Relaxed structures from a DFT study of CO adsorbed on bare Co(0001)

They can include metastable forms and reference structures, such as a clean host or a free molecule. Learned potentials proposed many of the starting structures, and made any amorphous part.

A slab (CCo64O, net moment 115.2 μB), relaxed in r2SCAN+rVV10 with the first 32 atoms held:
66
Lattice="9.8533 0 0 -4.9267 8.5332 0 0 0 23" pbc="T T F"
Co 0 1.422 5
Co 2.463 1.422 5
Co 4.927 1.422 5
Co 7.39 1.422 5
Co -1.232 3.555 5
Co 1.232 3.555 5
Co 3.695 3.555 5
Co 6.158 3.555 5
Co -2.463 5.689 5
Co 0 5.689 5
Co 2.463 5.689 5
Co 4.927 5.689 5
Co -3.695 7.822 5
Co -1.232 7.822 5
Co 1.232 7.822 5
Co 3.695 7.822 5
Co 1.232 0.711 7.001
Co 3.695 0.711 7.001
Co 6.158 0.711 7.001
Co 8.622 0.711 7.001
Co 0 2.844 7.001
Co 2.463 2.844 7.001
Co 4.927 2.844 7.001
Co 7.39 2.844 7.001
Co -1.232 4.978 7.001
Co 1.232 4.978 7.001
Co 3.695 4.978 7.001
Co 6.158 4.978 7.001
Co -2.463 7.111 7.001
Co 0 7.111 7.001
Co 2.463 7.111 7.001
Co 4.927 7.111 7.001
Co 2.418 1.449 9.084
Co 4.885 1.445 9.055
Co 7.347 1.444 9.054
Co -0.037 1.45 9.083
Co -1.267 3.576 9.068
Co 1.189 3.574 9.083
Co 3.645 3.574 9.07
Co 6.115 3.58 9.059
Co -2.506 5.714 9.059
Co -0.041 5.715 9.054
Co 2.418 5.715 9.053
Co 4.883 5.714 9.058
Co -1.272 7.847 9.055
Co 1.188 7.847 9.06
Co 3.65 7.849 9.052
Co -3.736 7.857 9.071
Co 3.673 0.724 10.983
Co 6.124 0.736 10.978
Co 8.575 0.727 10.985
Co 4.886 2.866 10.98
Co 7.36 2.866 10.979
Co -1.266 4.993 10.979
Co 1.195 5.011 10.985
Co 3.656 4.993 10.979
Co 6.122 4.999 10.988
Co -2.502 7.137 10.98
Co -0.039 7.129 10.978
Co 2.433 7.129 10.976
Co 4.894 7.138 10.98
Co 1.199 0.729 11.079
Co -0.041 2.868 11.079
Co 2.433 2.865 11.077
C 1.179 2.172 12.446
O 1.197 2.167 13.624

A slab (CCo64O, net moment 115.2 μB), relaxed in r2SCAN+rVV10 with the first 32 atoms held:
66
Lattice="9.8533 0 0 -4.9267 8.5332 0 0 0 23" pbc="T T F"
Co 0 1.422 5
Co 2.463 1.422 5
Co 4.927 1.422 5
Co 7.39 1.422 5
Co -1.232 3.555 5
Co 1.232 3.555 5
Co 3.695 3.555 5
Co 6.158 3.555 5
Co -2.463 5.689 5
Co 0 5.689 5
Co 2.463 5.689 5
Co 4.927 5.689 5
Co -3.695 7.822 5
Co -1.232 7.822 5
Co 1.232 7.822 5
Co 3.695 7.822 5
Co 1.232 0.711 7.001
Co 3.695 0.711 7.001
Co 6.158 0.711 7.001
Co 8.622 0.711 7.001
Co 0 2.844 7.001
Co 2.463 2.844 7.001
Co 4.927 2.844 7.001
Co 7.39 2.844 7.001
Co -1.232 4.978 7.001
Co 1.232 4.978 7.001
Co 3.695 4.978 7.001
Co 6.158 4.978 7.001
Co -2.463 7.111 7.001
Co 0 7.111 7.001
Co 2.463 7.111 7.001
Co 4.927 7.111 7.001
Co -0.042 1.443 9.054
Co 2.42 1.442 9.054
Co 4.889 1.449 9.083
Co 7.345 1.448 9.083
Co -1.282 3.573 9.071
Co 1.189 3.578 9.059
Co 3.659 3.574 9.068
Co 6.116 3.573 9.083
Co -2.509 5.713 9.053
Co -0.044 5.713 9.058
Co 2.42 5.713 9.059
Co 4.885 5.713 9.054
Co -3.739 7.845 9.059
Co -1.277 7.848 9.052
Co 3.653 7.846 9.054
Co 1.19 7.855 9.069
Co 1.197 0.735 10.978
Co 3.648 0.726 10.985
Co 8.6 0.724 10.983
Co -0.041 2.865 10.981
Co 2.433 2.865 10.979
Co -1.27 4.992 10.98
Co 1.195 4.998 10.988
Co 3.661 4.992 10.979
Co 6.122 5.009 10.984
Co -2.494 7.128 10.976
Co -0.033 7.137 10.979
Co 2.424 7.136 10.979
Co 4.887 7.127 10.978
Co 6.126 0.727 11.078
Co 4.887 2.867 11.079
Co 7.36 2.864 11.078
C 6.1 2.161 12.444
O 6.113 2.144 13.622

A slab (CCo64O, net moment 114.9 μB), relaxed in r2SCAN+rVV10 with the first 32 atoms held:
66
Lattice="9.8533 0 0 -4.9267 8.5332 0 0 0 23" pbc="T T F"
Co 0 1.422 5
Co 2.463 1.422 5
Co 4.927 1.422 5
Co 7.39 1.422 5
Co -1.232 3.555 5
Co 1.232 3.555 5
Co 3.695 3.555 5
Co 6.158 3.555 5
Co -2.463 5.689 5
Co 0 5.689 5
Co 2.463 5.689 5
Co 4.927 5.689 5
Co -3.695 7.822 5
Co -1.232 7.822 5
Co 1.232 7.822 5
Co 3.695 7.822 5
Co 1.232 0.711 7.001
Co 3.695 0.711 7.001
Co 6.158 0.711 7.001
Co 8.622 0.711 7.001
Co 0 2.844 7.001
Co 2.463 2.844 7.001
Co 4.927 2.844 7.001
Co 7.39 2.844 7.001
Co -1.232 4.978 7.001
Co 1.232 4.978 7.001
Co 3.695 4.978 7.001
Co 6.158 4.978 7.001
Co -2.463 7.111 7.001
Co 0 7.111 7.001
Co 2.463 7.111 7.001
Co 4.927 7.111 7.001
Co -0.034 1.442 9.067
Co 2.42 1.443 9.062
Co 4.881 1.446 9.063
Co 7.35 1.445 9.062
Co -1.275 3.575 9.055
Co 1.188 3.582 9.06
Co 3.651 3.58 9.056
Co 6.115 3.583 9.065
Co -2.505 5.713 9.056
Co -0.043 5.714 9.062
Co 2.42 5.714 9.06
Co 4.888 5.714 9.061
Co -3.728 7.839 9.085
Co -1.275 7.845 9.058
Co 3.662 7.843 9.068
Co 1.193 7.851 9.054
Co 1.18 0.749 11.04
Co 3.658 0.729 10.984
Co 6.115 0.731 10.986
Co 8.574 0.738 10.98
Co -0.04 2.87 10.98
Co 2.426 2.862 10.979
Co 4.884 2.872 10.985
Co 7.353 2.875 10.985
Co -1.273 5.007 10.979
Co 1.195 5.001 10.987
Co 3.661 5.003 10.979
Co 6.124 5.003 10.986
Co -0.046 7.135 10.978
Co 2.421 7.134 10.979
Co -2.483 7.126 11.078
Co 4.865 7.139 11.05
C -3.572 7.676 12.462
O -3.763 7.799 13.613

A slab (CCo64O, net moment 103.1 μB), relaxed in rev-vdW-DF2 with the first 32 atoms held:
66
Lattice="9.8918 0 0 -4.9459 8.5665 0 0 0 23.0897" pbc="T T F"
Co 0 1.428 5.019
Co 2.473 1.428 5.019
Co 4.946 1.428 5.019
Co 7.419 1.428 5.019
Co -1.237 3.569 5.019
Co 1.237 3.569 5.019
Co 3.709 3.569 5.019
Co 6.182 3.569 5.019
Co -2.473 5.711 5.019
Co 0 5.711 5.019
Co 2.473 5.711 5.019
Co 4.946 5.711 5.019
Co -3.709 7.853 5.019
Co -1.237 7.853 5.019
Co 1.237 7.853 5.019
Co 3.709 7.853 5.019
Co 1.237 0.714 7.028
Co 3.709 0.714 7.028
Co 6.182 0.714 7.028
Co 8.656 0.714 7.028
Co 0 2.855 7.028
Co 2.473 2.855 7.028
Co 4.946 2.855 7.028
Co 7.419 2.855 7.028
Co -1.237 4.997 7.028
Co 1.237 4.997 7.028
Co 3.709 4.997 7.028
Co 6.182 4.997 7.028
Co -2.473 7.139 7.028
Co 0 7.139 7.028
Co 2.473 7.139 7.028
Co 4.946 7.139 7.028
Co 0.002 1.43 9.082
Co 2.469 1.43 9.082
Co 4.946 1.427 9.062
Co 7.418 1.428 9.062
Co -1.235 3.568 9.068
Co 1.235 3.567 9.082
Co 3.706 3.568 9.069
Co 6.181 3.571 9.071
Co -2.475 5.711 9.071
Co -0.001 5.712 9.062
Co 2.472 5.713 9.063
Co 4.944 5.712 9.07
Co -3.71 7.856 9.069
Co -1.236 7.853 9.062
Co 1.236 7.853 9.068
Co 3.707 7.853 9.063
Co 3.716 0.71 11.007
Co 6.178 0.717 11.006
Co 8.64 0.71 11.007
Co 4.939 2.856 11.01
Co 7.419 2.857 11.01
Co -1.238 4.997 11.01
Co 1.232 5.012 11.007
Co 3.702 4.998 11.011
Co 6.178 4.999 11.016
Co -2.477 7.144 11.01
Co -0.005 7.141 11.006
Co 2.47 7.141 11.006
Co 4.941 7.145 11.01
Co 1.232 0.71 11.073
Co -0.006 2.859 11.078
Co 2.473 2.861 11.074
C 1.218 2.151 12.442
O 1.242 2.137 13.628

A slab (CCo64O, net moment 105.3 μB), relaxed in vdW-DF2 with the first 32 atoms held:
66
Lattice="10.2031 0 0 -5.1016 8.8362 0 0 0 23.8165" pbc="T T F"
Co 0 1.472 5.178
Co 2.55 1.472 5.178
Co 5.102 1.472 5.178
Co 7.652 1.472 5.178
Co -1.276 3.681 5.178
Co 1.276 3.681 5.178
Co 3.826 3.681 5.178
Co 6.377 3.681 5.178
Co -2.55 5.891 5.178
Co 0 5.891 5.178
Co 2.55 5.891 5.178
Co 5.102 5.891 5.178
Co -3.826 8.1 5.178
Co -1.276 8.1 5.178
Co 1.276 8.1 5.178
Co 3.826 8.1 5.178
Co 1.276 0.736 7.25
Co 3.826 0.736 7.25
Co 6.377 0.736 7.25
Co 8.928 0.736 7.25
Co 0 2.945 7.25
Co 2.55 2.945 7.25
Co 5.102 2.945 7.25
Co 7.652 2.945 7.25
Co -1.276 5.155 7.25
Co 1.276 5.155 7.25
Co 3.826 5.155 7.25
Co 6.377 5.155 7.25
Co -2.55 7.363 7.25
Co 0 7.363 7.25
Co 2.55 7.363 7.25
Co 5.102 7.363 7.25
Co 5.113 1.466 9.348
Co 7.662 1.467 9.347
Co 0.01 5.885 9.347
Co 2.561 5.886 9.347
Co -1.264 8.093 9.348
Co 3.836 8.093 9.348
Co 0.014 1.471 9.374
Co 2.557 1.469 9.373
Co -1.261 3.674 9.355
Co 1.284 3.67 9.374
Co 3.832 3.672 9.358
Co 6.388 3.678 9.359
Co -2.542 5.883 9.359
Co 5.112 5.885 9.358
Co -3.815 8.1 9.359
Co 1.286 8.094 9.356
Co 3.852 0.721 11.344
Co 6.385 0.734 11.349
Co 8.917 0.722 11.343
Co 1.283 5.171 11.343
Co 0.006 7.357 11.349
Co 2.562 7.357 11.349
Co 1.284 0.719 11.43
Co 0.004 2.943 11.442
Co 2.569 2.945 11.431
Co 5.106 2.938 11.352
Co 7.667 2.94 11.352
Co -1.263 5.144 11.352
Co 3.831 5.147 11.352
Co 6.385 5.149 11.36
Co -2.542 7.362 11.352
Co 5.11 7.362 11.352
C 1.245 2.237 12.832
O 1.289 2.205 14.018

A slab (CCo64O, net moment 108.1 μB), relaxed in RPBE with the first 32 atoms held:
66
Lattice="10.0524 0 0 -5.0262 8.7056 0 0 0 23.4646" pbc="T T F"
Co 0 1.451 5.101
Co 2.513 1.451 5.101
Co 5.027 1.451 5.101
Co 7.539 1.451 5.101
Co -1.257 3.627 5.101
Co 1.257 3.627 5.101
Co 3.77 3.627 5.101
Co 6.282 3.627 5.101
Co -2.513 5.804 5.101
Co 0 5.804 5.101
Co 2.513 5.804 5.101
Co 5.026 5.804 5.101
Co -3.77 7.98 5.101
Co -1.257 7.98 5.101
Co 1.257 7.98 5.101
Co 3.77 7.98 5.101
Co 1.257 0.725 7.142
Co 3.77 0.725 7.142
Co 6.282 0.725 7.142
Co 8.796 0.725 7.142
Co 0 2.901 7.142
Co 2.513 2.901 7.142
Co 5.027 2.901 7.142
Co 7.539 2.901 7.142
Co -1.257 5.079 7.142
Co 1.257 5.079 7.142
Co 3.77 5.079 7.142
Co 6.282 5.079 7.142
Co -2.513 7.255 7.142
Co 0 7.255 7.142
Co 2.513 7.255 7.142
Co 5.027 7.255 7.142
Co 0.001 1.455 9.238
Co 2.509 1.453 9.238
Co 5.025 1.451 9.216
Co 7.537 1.452 9.216
Co -1.255 3.626 9.225
Co 1.254 3.625 9.238
Co 3.763 3.625 9.227
Co 6.28 3.63 9.224
Co -2.517 5.804 9.224
Co -0.002 5.805 9.216
Co 2.51 5.806 9.215
Co 5.024 5.805 9.223
Co -3.771 7.987 9.226
Co -1.257 7.981 9.216
Co 1.255 7.981 9.221
Co 3.766 7.981 9.215
Co 3.781 0.719 11.182
Co 6.281 0.728 11.182
Co 8.781 0.72 11.183
Co 5.02 2.901 11.186
Co 7.543 2.902 11.187
Co -1.256 5.075 11.187
Co 1.253 5.094 11.183
Co 3.764 5.076 11.185
Co 6.281 5.08 11.192
Co -2.516 7.26 11.186
Co -0.003 7.255 11.182
Co 2.513 7.255 11.181
Co 5.025 7.261 11.185
Co 1.256 0.728 11.264
Co 0.001 2.901 11.269
Co 2.511 2.901 11.264
C 1.223 2.194 12.645
O 1.257 2.176 13.837
